Relaxed structures: bilayer SnPS3

The layers stand free in vacuum.

One layer alone (2 P, 6 S and 2 Sn atoms), relaxed in r2SCAN+rVV10:
10
Lattice="6.5833 0 0 -3.2917 5.7013 0 0 0 25.92" pbc="T T F"
S 1.903 0.449 14.513
S 5.243 1.424 14.513
S 2.729 3.829 14.513
P 0 0 15.073
Sn 0 3.801 15.791
Sn 3.292 1.9 16.57
P 0 0 17.287
S 0.562 1.872 17.848
S -1.951 4.278 17.848
S 1.389 5.252 17.848
